Relaxed structures from a DFT study of Ta(HBr)(NH)Br2 adsorbed on N-terminated ε-TaN(10-11)

They can include metastable forms and reference structures, such as a clean host or a free molecule. Learned potentials proposed many of the starting structures, and made any amorphous part.

A slab (Br3H2N49Ta49), relaxed in rev-vdW-DF2 with the first 56 atoms held:
103
Lattice="10.7408 0 0 0 10.4199 0 0 0 27.5" pbc="T T F"
N 3.712 1.023 6
N 9.083 3.628 6
N 3.712 6.233 6
N 9.083 8.838 6
Ta 5.541 0 6.553
Ta 0.17 2.605 6.553
Ta 5.541 5.21 6.553
Ta 0.17 7.815 6.553
Ta 2.224 0 6.961
N 7.594 0.559 6.961
Ta 7.594 2.605 6.961
N 2.224 3.164 6.961
Ta 2.224 5.21 6.961
N 7.594 5.769 6.961
Ta 7.594 7.815 6.961
N 2.224 8.374 6.961
Ta 9.648 0 7.369
Ta 4.277 2.605 7.369
Ta 9.648 5.21 7.369
Ta 4.277 7.815 7.369
N 0.735 1.023 7.922
N 6.106 3.628 7.922
N 0.735 6.233 7.922
N 6.106 8.838 7.922
N 5.292 1.023 8.447
N 10.662 3.628 8.447
N 5.292 6.233 8.447
N 10.662 8.838 8.447
Ta 7.12 0 9
Ta 1.75 2.605 9
Ta 7.12 5.21 9
Ta 1.75 7.815 9
Ta 3.803 0 9.408
N 9.174 0.559 9.408
Ta 9.174 2.605 9.408
N 3.803 3.164 9.408
Ta 3.803 5.21 9.408
N 9.174 5.769 9.408
Ta 9.174 7.815 9.408
N 3.803 8.374 9.408
Ta 0.486 0 9.816
Ta 5.857 2.605 9.816
Ta 0.486 5.21 9.816
Ta 5.857 7.815 9.816
N 2.315 1.023 10.369
N 7.685 3.628 10.369
N 2.315 6.233 10.369
N 7.685 8.838 10.369
N 6.872 1.023 10.894
N 1.501 3.628 10.894
N 6.872 6.233 10.894
N 1.501 8.838 10.894
Ta 8.7 0 11.447
Ta 3.33 2.605 11.447
Ta 8.7 5.21 11.447
Ta 3.33 7.815 11.447
Ta 0.016 2.599 11.849
N 5.393 8.389 11.809
Ta 5.381 0.001 11.861
N 0.015 0.556 11.862
N 5.381 3.155 11.868
Ta 5.392 5.197 11.867
N 0.012 5.772 11.858
Ta 0.02 7.812 11.851
Ta 7.454 7.803 12.249
Ta 2.071 0.009 12.279
Ta 7.432 2.602 12.267
Ta 2.068 5.21 12.268
N 3.883 1.027 12.82
N 9.267 3.627 12.79
N 3.903 6.232 12.801
N 9.286 8.839 12.796
N 8.404 1 13.342
N 8.401 6.192 13.35
N 3.063 8.799 13.315
N 3.038 3.6 13.368
Ta 5.006 7.819 13.843
Ta 4.974 2.584 13.944
Ta 10.329 5.245 13.929
Ta 10.352 0.021 13.951
N 1.608 0.623 14.294
Ta 1.469 2.619 14.261
N 6.989 3.204 14.319
Ta 6.835 5.221 14.298
N 1.596 5.822 14.272
N 7.017 8.392 14.264
Ta 6.859 10.405 14.271
Ta 1.557 7.829 14.389
Ta 9.084 2.654 14.595
Ta 9.103 7.854 14.605
Ta 3.657 5.257 14.658
Ta 3.7 10.291 14.671
N 5.351 0.932 15.162
N 10.722 3.604 15.162
N 10.713 8.816 15.189
N 5.373 6.284 15.28
N 2.761 8.938 16.065
Ta 4.186 7.55 16.509
H 2.103 9.277 16.782
Br 2.964 5.393 17.254
Br 6.378 8.415 17.527
H 4.825 8.778 19.076
Br 3.401 8.469 19.343

A slab (Br3H2N49Ta49), relaxed in rev-vdW-DF2 with the first 56 atoms held:
103
Lattice="10.7408 0 0 0 10.4199 0 0 0 27.5" pbc="T T F"
N 3.712 1.023 6
N 9.083 3.628 6
N 3.712 6.233 6
N 9.083 8.838 6
Ta 5.541 0 6.553
Ta 0.17 2.605 6.553
Ta 5.541 5.21 6.553
Ta 0.17 7.815 6.553
Ta 2.224 0 6.961
N 7.594 0.559 6.961
Ta 7.594 2.605 6.961
N 2.224 3.164 6.961
Ta 2.224 5.21 6.961
N 7.594 5.769 6.961
Ta 7.594 7.815 6.961
N 2.224 8.374 6.961
Ta 9.648 0 7.369
Ta 4.277 2.605 7.369
Ta 9.648 5.21 7.369
Ta 4.277 7.815 7.369
N 0.735 1.023 7.922
N 6.106 3.628 7.922
N 0.735 6.233 7.922
N 6.106 8.838 7.922
N 5.292 1.023 8.447
N 10.662 3.628 8.447
N 5.292 6.233 8.447
N 10.662 8.838 8.447
Ta 7.12 0 9
Ta 1.75 2.605 9
Ta 7.12 5.21 9
Ta 1.75 7.815 9
Ta 3.803 0 9.408
N 9.174 0.559 9.408
Ta 9.174 2.605 9.408
N 3.803 3.164 9.408
Ta 3.803 5.21 9.408
N 9.174 5.769 9.408
Ta 9.174 7.815 9.408
N 3.803 8.374 9.408
Ta 0.486 0 9.816
Ta 5.857 2.605 9.816
Ta 0.486 5.21 9.816
Ta 5.857 7.815 9.816
N 2.315 1.023 10.369
N 7.685 3.628 10.369
N 2.315 6.233 10.369
N 7.685 8.838 10.369
N 6.872 1.023 10.894
N 1.501 3.628 10.894
N 6.872 6.233 10.894
N 1.501 8.838 10.894
Ta 8.7 0 11.447
Ta 3.33 2.605 11.447
Ta 8.7 5.21 11.447
Ta 3.33 7.815 11.447
N 0.009 0.547 11.84
N 5.392 3.176 11.812
Ta 0.026 7.79 11.849
Ta 5.393 0.001 11.869
Ta 0.019 2.595 11.858
Ta 5.391 5.217 11.865
N 0.023 5.753 11.866
N 5.391 8.384 11.861
Ta 7.449 2.595 12.267
Ta 2.076 5.214 12.286
Ta 7.441 7.82 12.277
Ta 2.058 10.406 12.255
N 3.872 1.021 12.771
N 9.265 3.63 12.801
N 3.892 6.247 12.811
N 9.279 8.825 12.785
N 8.426 0.968 13.335
N 3.046 8.82 13.332
N 3.061 3.6 13.39
N 8.423 6.209 13.359
Ta 4.933 2.618 13.815
Ta 10.37 5.203 13.932
Ta 4.977 7.861 13.932
Ta 10.36 10.409 13.909
Ta 1.459 2.561 14.245
N 1.633 0.55 14.326
N 6.994 3.188 14.289
Ta 6.859 5.238 14.329
N 1.635 5.8 14.321
Ta 1.502 7.808 14.275
N 7.016 8.472 14.326
Ta 6.891 0.038 14.408
Ta 3.716 0.055 14.577
Ta 9.107 7.836 14.59
Ta 9.113 2.515 14.669
Ta 3.762 5.22 14.671
N 5.369 6.277 15.144
N 10.736 3.544 15.165
N 0.01 8.795 15.161
N 5.214 1.128 15.398
N 7.883 1.455 16.034
Ta 6.227 2.71 16.18
H 8.244 0.934 16.838
Br 3.745 3.877 17.019
Br 7.493 4.779 17.18
Br 5.909 1.467 18.732
H 6.533 2.475 19.56

A slab (Br3H2N49Ta49), relaxed in rev-vdW-DF2 with the first 56 atoms held:
103
Lattice="10.7408 0 0 0 10.4199 0 0 0 27.5" pbc="T T F"
N 3.712 1.023 6
N 9.083 3.628 6
N 3.712 6.233 6
N 9.083 8.838 6
Ta 5.541 0 6.553
Ta 0.17 2.605 6.553
Ta 5.541 5.21 6.553
Ta 0.17 7.815 6.553
Ta 2.224 0 6.961
N 7.594 0.559 6.961
Ta 7.594 2.605 6.961
N 2.224 3.164 6.961
Ta 2.224 5.21 6.961
N 7.594 5.769 6.961
Ta 7.594 7.815 6.961
N 2.224 8.374 6.961
Ta 9.648 0 7.369
Ta 4.277 2.605 7.369
Ta 9.648 5.21 7.369
Ta 4.277 7.815 7.369
N 0.735 1.023 7.922
N 6.106 3.628 7.922
N 0.735 6.233 7.922
N 6.106 8.838 7.922
N 5.292 1.023 8.447
N 10.662 3.628 8.447
N 5.292 6.233 8.447
N 10.662 8.838 8.447
Ta 7.12 0 9
Ta 1.75 2.605 9
Ta 7.12 5.21 9
Ta 1.75 7.815 9
Ta 3.803 0 9.408
N 9.174 0.559 9.408
Ta 9.174 2.605 9.408
N 3.803 3.164 9.408
Ta 3.803 5.21 9.408
N 9.174 5.769 9.408
Ta 9.174 7.815 9.408
N 3.803 8.374 9.408
Ta 0.486 0 9.816
Ta 5.857 2.605 9.816
Ta 0.486 5.21 9.816
Ta 5.857 7.815 9.816
N 2.315 1.023 10.369
N 7.685 3.628 10.369
N 2.315 6.233 10.369
N 7.685 8.838 10.369
N 6.872 1.023 10.894
N 1.501 3.628 10.894
N 6.872 6.233 10.894
N 1.501 8.838 10.894
Ta 8.7 0 11.447
Ta 3.33 2.605 11.447
Ta 8.7 5.21 11.447
Ta 3.33 7.815 11.447
N 0.023 0.557 11.856
Ta 0.025 2.597 11.858
N 5.378 3.157 11.852
Ta 5.375 5.2 11.857
N 0.007 5.767 11.851
Ta 0.024 7.805 11.857
N 5.386 8.357 11.857
Ta 5.395 10.4 11.854
Ta 2.09 0.006 12.264
Ta 7.428 2.598 12.259
Ta 2.057 5.199 12.288
Ta 7.45 7.824 12.269
N 3.919 1.02 12.791
N 9.256 3.614 12.786
N 3.879 6.22 12.82
N 9.279 8.837 12.803
N 8.431 1.007 13.326
N 3.061 8.819 13.332
N 3.063 3.604 13.358
N 8.39 6.209 13.36
Ta 10.36 0.023 13.929
Ta 4.98 2.583 13.926
Ta 10.256 5.191 13.884
Ta 5 7.801 13.921
Ta 6.845 5.164 14.246
Ta 1.513 7.85 14.243
N 1.66 0.599 14.29
Ta 1.541 2.591 14.282
N 6.992 3.144 14.332
N 7.021 8.404 14.324
Ta 6.888 10.415 14.264
N 1.553 5.822 14.359
Ta 9.076 2.612 14.589
Ta 9.095 7.852 14.645
Ta 3.668 5.199 14.709
Ta 3.74 10.418 14.65
N 5.412 6.173 15.121
N 0.045 8.837 15.121
N 5.395 0.952 15.155
N 0.012 3.567 15.3
N 9.987 6.231 15.807
Ta 0.891 5.035 16.292
H 9.237 5.872 16.424
Br 3.044 9.675 17.244
Br 3.197 5.88 17.307
H 3.159 8.192 17.258
Br 0.132 4.409 18.589

A slab (Br3H2N49Ta49), relaxed in rev-vdW-DF2 with the first 56 atoms held:
103
Lattice="10.7408 0 0 0 10.4199 0 0 0 27.5" pbc="T T F"
N 3.712 1.023 6
N 9.083 3.628 6
N 3.712 6.233 6
N 9.083 8.838 6
Ta 5.541 0 6.553
Ta 0.17 2.605 6.553
Ta 5.541 5.21 6.553
Ta 0.17 7.815 6.553
Ta 2.224 0 6.961
N 7.594 0.559 6.961
Ta 7.594 2.605 6.961
N 2.224 3.164 6.961
Ta 2.224 5.21 6.961
N 7.594 5.769 6.961
Ta 7.594 7.815 6.961
N 2.224 8.374 6.961
Ta 9.648 0 7.369
Ta 4.277 2.605 7.369
Ta 9.648 5.21 7.369
Ta 4.277 7.815 7.369
N 0.735 1.023 7.922
N 6.106 3.628 7.922
N 0.735 6.233 7.922
N 6.106 8.838 7.922
N 5.292 1.023 8.447
N 10.662 3.628 8.447
N 5.292 6.233 8.447
N 10.662 8.838 8.447
Ta 7.12 0 9
Ta 1.75 2.605 9
Ta 7.12 5.21 9
Ta 1.75 7.815 9
Ta 3.803 0 9.408
N 9.174 0.559 9.408
Ta 9.174 2.605 9.408
N 3.803 3.164 9.408
Ta 3.803 5.21 9.408
N 9.174 5.769 9.408
Ta 9.174 7.815 9.408
N 3.803 8.374 9.408
Ta 0.486 0 9.816
Ta 5.857 2.605 9.816
Ta 0.486 5.21 9.816
Ta 5.857 7.815 9.816
N 2.315 1.023 10.369
N 7.685 3.628 10.369
N 2.315 6.233 10.369
N 7.685 8.838 10.369
N 6.872 1.023 10.894
N 1.501 3.628 10.894
N 6.872 6.233 10.894
N 1.501 8.838 10.894
Ta 8.7 0 11.447
Ta 3.33 2.605 11.447
Ta 8.7 5.21 11.447
Ta 3.33 7.815 11.447
N 0.006 0.551 11.848
N 5.38 3.175 11.848
Ta 0.031 7.789 11.85
Ta 0.008 2.598 11.858
Ta 5.396 5.211 11.863
N 0.021 5.748 11.862
N 5.386 8.369 11.852
Ta 5.395 10.414 11.862
Ta 7.433 2.598 12.274
Ta 2.079 5.216 12.276
Ta 7.449 7.813 12.264
Ta 2.062 10.414 12.266
N 3.882 1.025 12.783
N 9.256 3.626 12.794
N 3.903 6.228 12.807
N 9.29 8.824 12.786
N 8.428 6.209 13.322
N 3.053 8.819 13.341
N 8.436 0.965 13.382
N 3.023 3.605 13.368
Ta 4.892 2.606 13.884
Ta 10.357 5.184 13.936
Ta 4.982 7.85 13.923
Ta 10.374 10.387 13.907
N 1.634 0.567 14.332
Ta 1.458 2.58 14.258
N 6.965 3.222 14.281
N 1.65 5.791 14.33
Ta 1.511 7.798 14.271
N 7.043 8.415 14.308
Ta 6.837 10.413 14.265
Ta 6.923 5.283 14.359
Ta 3.741 0.037 14.588
Ta 9.106 7.811 14.587
Ta 9.024 2.56 14.68
Ta 3.732 5.248 14.669
N 5.373 6.28 15.131
N 10.729 3.551 15.155
N 0.007 8.777 15.156
N 5.365 1.017 15.382
N 4.629 3.634 15.761
Ta 6.506 2.508 16.163
H 3.894 3.159 16.313
Br 8.68 1.324 17.114
Br 7.424 4.836 17.204
H 5.978 3.673 18.652
Br 5.374 2.334 18.845
